Relaxed surfaces of HfZr4C4 (I4/m)

Miller indices refer to the conventional cell with roughly a = 7.5 Å, c = 4.7 Å. A slab's termination, or an adsorbate's site, needn't be the most stable one. Unless it was free, the lattice is the bulk crystal's, which may come from another functional.

A (001) slab with Zr8 beyond the crystal's formula (32 C, 8 Hf and 40 Zr atoms), relaxed in r2SCAN:
80
Lattice="10.5329 0 0 0 10.5329 0 0 0 24.3881" pbc="T T F"
C 6.341 3.174 7.515
C 3.174 4.192 7.515
C 7.359 6.341 7.515
C 4.192 7.359 7.515
Zr 7.413 1.187 7.629
Zr 4.292 2.253 7.611
Zr 1.187 3.12 7.629
Zr 8.279 4.292 7.611
Zr 2.253 6.241 7.611
Zr 9.346 7.413 7.629
Zr 6.241 8.279 7.611
Zr 3.12 9.346 7.629
Hf 5.266 5.266 7.69
Hf 5.266 0 9.829
C 7.391 1.055 9.773
C 4.233 2.075 9.824
C 1.055 3.142 9.773
C 8.458 4.233 9.824
Hf 0 5.266 9.829
C 2.075 6.3 9.824
C 9.477 7.391 9.773
C 6.3 8.458 9.824
C 3.142 9.477 9.773
Zr 2.213 1.063 9.917
Zr 9.47 2.213 9.917
Zr 6.346 3.091 9.906
Zr 3.091 4.186 9.906
Zr 7.441 6.346 9.906
Zr 4.186 7.441 9.906
Zr 1.063 8.32 9.917
Zr 8.32 9.47 9.917
Hf 0 0 12.194
C 2.096 1.036 12.194
Zr 7.471 1.084 12.194
C 9.497 2.096 12.194
Zr 4.222 2.183 12.194
Zr 1.084 3.062 12.194
C 6.335 3.199 12.194
C 3.199 4.198 12.194
Zr 8.35 4.222 12.194
Hf 5.266 5.266 12.194
Zr 2.183 6.311 12.194
C 7.334 6.335 12.194
C 4.198 7.334 12.194
Zr 9.449 7.471 12.194
C 1.036 8.436 12.194
Zr 6.311 8.35 12.194
Zr 3.062 9.449 12.194
C 8.436 9.497 12.194
Zr 2.213 1.063 14.471
Zr 9.47 2.213 14.471
Zr 6.346 3.091 14.482
Zr 3.091 4.186 14.482
Zr 7.441 6.346 14.482
Zr 4.186 7.441 14.482
Zr 1.063 8.32 14.471
Zr 8.32 9.47 14.471
Hf 5.266 0 14.559
C 7.391 1.055 14.615
C 4.233 2.075 14.564
C 1.055 3.142 14.615
C 8.458 4.233 14.564
Hf 0 5.266 14.559
C 2.075 6.3 14.564
C 9.477 7.391 14.615
C 6.3 8.458 14.564
C 3.142 9.477 14.615
Hf 5.266 5.266 16.698
Zr 7.413 1.187 16.76
Zr 4.292 2.253 16.777
Zr 1.187 3.12 16.76
Zr 8.279 4.292 16.777
Zr 2.253 6.241 16.777
Zr 9.346 7.413 16.76
Zr 6.241 8.279 16.777
Zr 3.12 9.346 16.76
C 6.341 3.174 16.873
C 3.174 4.192 16.873
C 7.359 6.341 16.873
C 4.192 7.359 16.873

A (001) slab with HfZr4 beyond the crystal's formula (36 C, 10 Hf and 40 Zr atoms), relaxed in r2SCAN:
86
Lattice="7.4479 0 0 0 14.8957 0 0 0 24.3881" pbc="T T F"
C 5.27 0.722 7.496
C 0.723 2.22 7.507
C 6.725 5.228 7.507
C 2.178 6.726 7.496
C 5.241 8.15 7.508
C 2.206 14.194 7.508
Hf 0.042 0.154 7.584
Zr 2.938 1.439 7.628
Zr 6.048 2.938 7.632
Zr 1.4 4.51 7.632
Zr 4.51 6.009 7.628
Hf 7.405 7.294 7.584
Zr 2.993 8.775 7.586
Zr 5.939 10.255 7.597
Zr 1.509 12.088 7.597
Zr 4.454 13.569 7.586
C 2.991 1.522 9.842
C 4.456 5.926 9.842
C 2.971 8.941 9.792
C 5.956 10.419 9.774
Hf 3.724 11.172 9.76
C 1.491 11.925 9.774
C 4.477 13.403 9.792
Zr 5.137 0.8 9.882
Zr 0.808 2.323 9.918
C 5.947 2.985 9.852
Hf 3.724 3.724 9.857
C 1.501 4.463 9.852
Zr 6.64 5.124 9.918
Zr 2.311 6.648 9.882
Zr 5.144 8.226 9.882
Zr 0.806 9.773 9.885
Zr 6.642 12.57 9.885
Zr 2.304 14.118 9.882
C 0.725 9.655 12.148
C 6.723 12.689 12.148
Hf 0 0 12.194
C 5.244 0.714 12.193
Zr 2.927 1.415 12.218
C 0.725 2.207 12.24
Zr 6.028 2.913 12.224
Zr 1.42 4.535 12.224
C 6.723 5.241 12.24
Zr 4.52 6.033 12.218
C 2.204 6.734 12.193
Hf 0 7.448 12.194
C 5.244 8.162 12.195
Zr 2.927 8.863 12.17
Zr 6.028 10.361 12.165
Zr 1.42 11.983 12.165
Zr 4.52 13.481 12.17
C 2.204 14.182 12.195
Zr 5.144 0.778 14.506
Zr 0.806 2.325 14.503
Zr 6.642 5.123 14.503
Zr 2.304 6.67 14.506
Zr 5.137 8.248 14.506
C 2.991 8.97 14.546
Zr 0.808 9.771 14.471
C 5.947 10.433 14.536
Hf 3.724 11.172 14.531
C 1.501 11.91 14.536
Zr 6.64 12.572 14.471
C 4.456 13.374 14.546
Zr 2.311 14.096 14.506
C 2.971 1.493 14.596
C 5.956 2.971 14.614
Hf 3.724 3.724 14.628
C 1.491 4.477 14.614
C 4.477 5.955 14.596
Zr 2.993 1.327 16.802
Zr 5.939 2.808 16.791
Zr 1.509 4.64 16.791
Zr 4.454 6.121 16.802
Hf 0.042 7.602 16.805
Zr 2.938 8.887 16.76
Zr 6.048 10.386 16.756
Zr 1.4 11.958 16.756
Zr 4.51 13.456 16.76
Hf 7.405 14.742 16.805
C 5.241 0.702 16.88
C 2.206 6.746 16.88
C 5.27 8.169 16.892
C 0.723 9.668 16.881
C 6.725 12.676 16.881
C 2.178 14.174 16.892

A (001) slab with C2Hf2Zr8 beyond the crystal's formula (34 C, 10 Hf and 40 Zr atoms), relaxed in r2SCAN:
84
Lattice="10.5329 0 0 0 10.5329 0 0 0 24.3881" pbc="T T F"
C 2.11 1.082 7.492
C 9.5 2.078 7.477
C 3.205 4.235 7.479
C 4.213 7.329 7.51
C 1.009 8.503 7.521
Hf 0.14 0.1 7.603
Zr 7.528 1.069 7.614
Zr 4.089 2.191 7.593
Zr 1.085 3.091 7.631
Zr 8.419 4.086 7.601
Hf 5.087 5.321 7.621
Zr 2.175 6.358 7.634
Zr 9.606 7.485 7.608
Zr 6.197 8.339 7.629
Zr 3.057 9.452 7.629
C 7.376 1.027 9.807
C 4.232 2.1 9.803
C 1.054 3.187 9.843
C 8.434 4.221 9.794
Hf 10.517 5.27 9.814
C 2.08 6.32 9.849
C 9.477 7.386 9.792
C 6.308 8.423 9.808
C 3.166 9.495 9.842
Hf 5.274 10.53 9.791
Zr 2.208 1.077 9.906
Zr 9.476 2.186 9.884
Zr 6.352 3.056 9.891
Zr 3.064 4.203 9.902
Zr 7.463 6.326 9.887
Zr 4.179 7.464 9.909
Zr 1.071 8.35 9.903
Zr 8.32 9.452 9.916
Hf 0 0 12.194
C 2.076 1.057 12.216
Zr 7.466 1.062 12.181
C 9.484 2.061 12.182
Zr 4.21 2.199 12.198
Zr 1.061 3.076 12.204
C 6.319 3.196 12.16
C 3.202 4.223 12.222
Zr 8.343 4.196 12.173
Hf 5.266 5.266 12.194
Zr 2.19 6.336 12.215
C 7.331 6.309 12.166
C 4.214 7.337 12.228
Zr 9.471 7.457 12.184
Zr 6.323 8.334 12.19
C 1.049 8.472 12.206
Zr 3.067 9.471 12.207
C 8.457 9.476 12.172
C 7.367 1.038 14.546
Zr 2.213 1.081 14.472
Zr 9.462 2.183 14.485
Zr 6.353 3.069 14.479
Zr 3.07 4.207 14.501
C 8.453 4.213 14.539
Zr 7.469 6.33 14.486
C 9.479 7.345 14.545
Zr 4.181 7.477 14.497
Zr 1.057 8.347 14.504
Zr 8.324 9.456 14.482
Hf 5.259 0.003 14.597
C 4.225 2.11 14.58
C 1.056 3.147 14.596
Hf 0.015 5.263 14.574
C 2.099 6.312 14.594
C 6.301 8.433 14.585
C 3.157 9.506 14.581
Zr 7.476 1.08 16.759
Zr 4.336 2.193 16.759
Zr 0.926 3.048 16.78
Zr 8.358 4.175 16.754
Hf 5.446 5.212 16.767
Zr 2.114 6.447 16.787
Zr 9.447 7.442 16.757
Zr 6.443 8.342 16.795
Zr 3.004 9.464 16.774
Hf 10.393 10.433 16.785
C 9.524 2.03 16.867
C 6.32 3.204 16.878
C 7.328 6.298 16.909
C 1.033 8.455 16.911
C 8.423 9.451 16.896

A (001) slab (20 C, 5 Hf and 20 Zr atoms), relaxed in r2SCAN:
45
Lattice="7.4479 0 0 0 7.4479 0 0 0 24.3881" pbc="T T F"
Hf 0 0 7.536
C 5.247 0.712 7.509
C 0.712 2.201 7.509
C 6.736 5.247 7.509
C 2.201 6.736 7.509
Zr 2.904 1.389 7.588
Zr 6.059 2.904 7.588
Zr 1.389 4.544 7.588
Zr 4.544 6.059 7.588
C 2.985 1.505 9.809
C 5.943 2.985 9.809
Hf 3.724 3.724 9.832
C 1.505 4.463 9.809
C 4.463 5.943 9.809
Zr 5.133 0.804 9.873
Zr 0.804 2.315 9.873
Zr 6.643 5.133 9.873
Zr 2.315 6.643 9.873
Hf 0 0 12.194
C 5.236 0.726 12.194
Zr 2.917 1.412 12.194
C 0.726 2.212 12.194
Zr 6.036 2.917 12.194
Zr 1.412 4.531 12.194
C 6.722 5.236 12.194
Zr 4.531 6.036 12.194
C 2.212 6.722 12.194
Zr 5.133 0.804 14.516
Zr 0.804 2.315 14.516
Zr 6.643 5.133 14.516
Zr 2.315 6.643 14.516
C 2.985 1.505 14.579
C 5.943 2.985 14.579
Hf 3.724 3.724 14.556
C 1.505 4.463 14.579
C 4.463 5.943 14.579
Zr 2.904 1.389 16.8
Zr 6.059 2.904 16.8
Zr 1.389 4.544 16.8
Zr 4.544 6.059 16.8
Hf 0 0 16.852
C 5.247 0.712 16.879
C 0.712 2.201 16.879
C 6.736 5.247 16.879
C 2.201 6.736 16.879

A (001) slab with C2HfZr4 beyond the crystal's formula (38 C, 10 Hf and 40 Zr atoms), relaxed in r2SCAN:
88
Lattice="7.4479 0 0 0 14.8957 0 0 0 24.3881" pbc="T T F"
C 5.26 0.714 7.48
C 0.739 2.184 7.492
C 6.733 5.252 7.508
C 2.197 6.737 7.502
C 5.241 8.164 7.503
C 0.719 9.689 7.501
C 6.73 12.723 7.507
Hf 7.365 0.063 7.589
Zr 2.945 1.496 7.634
Zr 6.063 2.936 7.607
Zr 1.392 4.557 7.592
Zr 4.549 6.068 7.591
Hf 7.446 7.455 7.555
Zr 2.907 8.829 7.594
Zr 6.029 10.343 7.604
Zr 1.338 11.884 7.583
Zr 4.629 13.476 7.588
C 2.985 1.501 9.816
C 5.945 2.997 9.821
Hf 3.726 3.724 9.836
C 1.505 4.474 9.815
C 4.464 5.948 9.81
C 2.98 8.949 9.811
C 5.934 10.429 9.815
Hf 3.725 11.177 9.815
C 1.51 11.908 9.791
C 4.458 13.392 9.803
Zr 5.135 0.804 9.884
Zr 0.804 2.311 9.878
Zr 6.648 5.132 9.879
Zr 2.314 6.641 9.878
Zr 5.132 8.254 9.881
Zr 0.798 9.753 9.884
Zr 6.66 12.583 9.876
Zr 2.33 14.091 9.914
Hf 0 0 12.194
C 5.24 0.73 12.214
Zr 2.913 1.42 12.193
C 0.721 2.203 12.193
Zr 6.036 2.925 12.196
Zr 1.416 4.528 12.194
C 6.725 5.235 12.196
Zr 4.53 6.036 12.194
C 2.213 6.726 12.196
Hf 0 7.448 12.194
C 5.235 8.17 12.192
Zr 2.918 8.859 12.194
C 0.723 9.66 12.192
Zr 6.032 10.368 12.194
Zr 1.412 11.97 12.192
C 6.727 12.692 12.195
Zr 4.535 13.475 12.195
C 2.208 14.166 12.174
Zr 5.117 0.804 14.475
Zr 0.787 2.313 14.512
Zr 6.65 5.143 14.504
Zr 2.316 6.641 14.507
Zr 5.134 8.254 14.51
Zr 0.8 9.763 14.509
Zr 6.644 12.584 14.51
Zr 2.313 14.092 14.504
C 2.989 1.503 14.585
C 5.938 2.988 14.597
Hf 3.723 3.719 14.573
C 1.513 4.467 14.573
C 4.467 5.947 14.577
C 2.984 8.948 14.578
C 5.943 10.422 14.573
Hf 3.722 11.172 14.552
C 1.503 11.898 14.567
C 4.463 13.394 14.572
Zr 2.818 1.42 16.8
Zr 6.11 3.012 16.805
Zr 1.419 4.553 16.784
Zr 4.54 6.067 16.794
Hf 0.002 7.441 16.833
Zr 2.899 8.827 16.797
Zr 6.056 10.339 16.796
Zr 1.385 11.96 16.781
Zr 4.503 13.4 16.754
Hf 0.082 14.832 16.8
C 0.718 2.172 16.881
C 6.729 5.207 16.887
C 2.207 6.732 16.885
C 5.251 8.159 16.886
C 0.715 9.644 16.88
C 6.709 12.712 16.896
C 2.188 14.182 16.908

A (001) slab with HfZr4 beyond the crystal's formula (16 C, 5 Hf and 20 Zr atoms), relaxed in r2SCAN:
41
Lattice="7.4479 0 0 0 7.4479 0 0 0 24.3881" pbc="T T F"
C 5.252 0.712 7.497
C 2.196 6.736 7.497
Hf 0 0 7.624
Zr 3 1.377 7.608
Zr 5.962 2.811 7.615
Zr 1.486 4.637 7.615
Zr 4.448 6.071 7.608
C 2.977 1.508 9.825
C 5.953 2.982 9.805
Hf 3.724 3.724 9.787
C 1.495 4.466 9.805
C 4.471 5.94 9.825
Zr 5.144 0.78 9.891
Zr 0.799 2.317 9.927
Zr 6.648 5.131 9.927
Zr 2.304 6.668 9.891
Hf 0 0 12.194
C 5.249 0.709 12.194
Zr 2.935 1.417 12.194
C 0.728 2.207 12.194
Zr 6.02 2.913 12.194
Zr 1.428 4.535 12.194
C 6.72 5.241 12.194
Zr 4.513 6.031 12.194
C 2.199 6.739 12.194
Zr 5.144 0.78 14.497
Zr 0.799 2.317 14.461
Zr 6.648 5.131 14.461
Zr 2.304 6.668 14.497
C 2.977 1.508 14.563
C 5.953 2.982 14.583
Hf 3.724 3.724 14.601
C 1.495 4.466 14.583
C 4.471 5.94 14.563
Hf 0 0 16.764
Zr 3 1.377 16.78
Zr 5.962 2.811 16.773
Zr 1.486 4.637 16.773
Zr 4.448 6.071 16.78
C 5.252 0.712 16.891
C 2.196 6.736 16.891
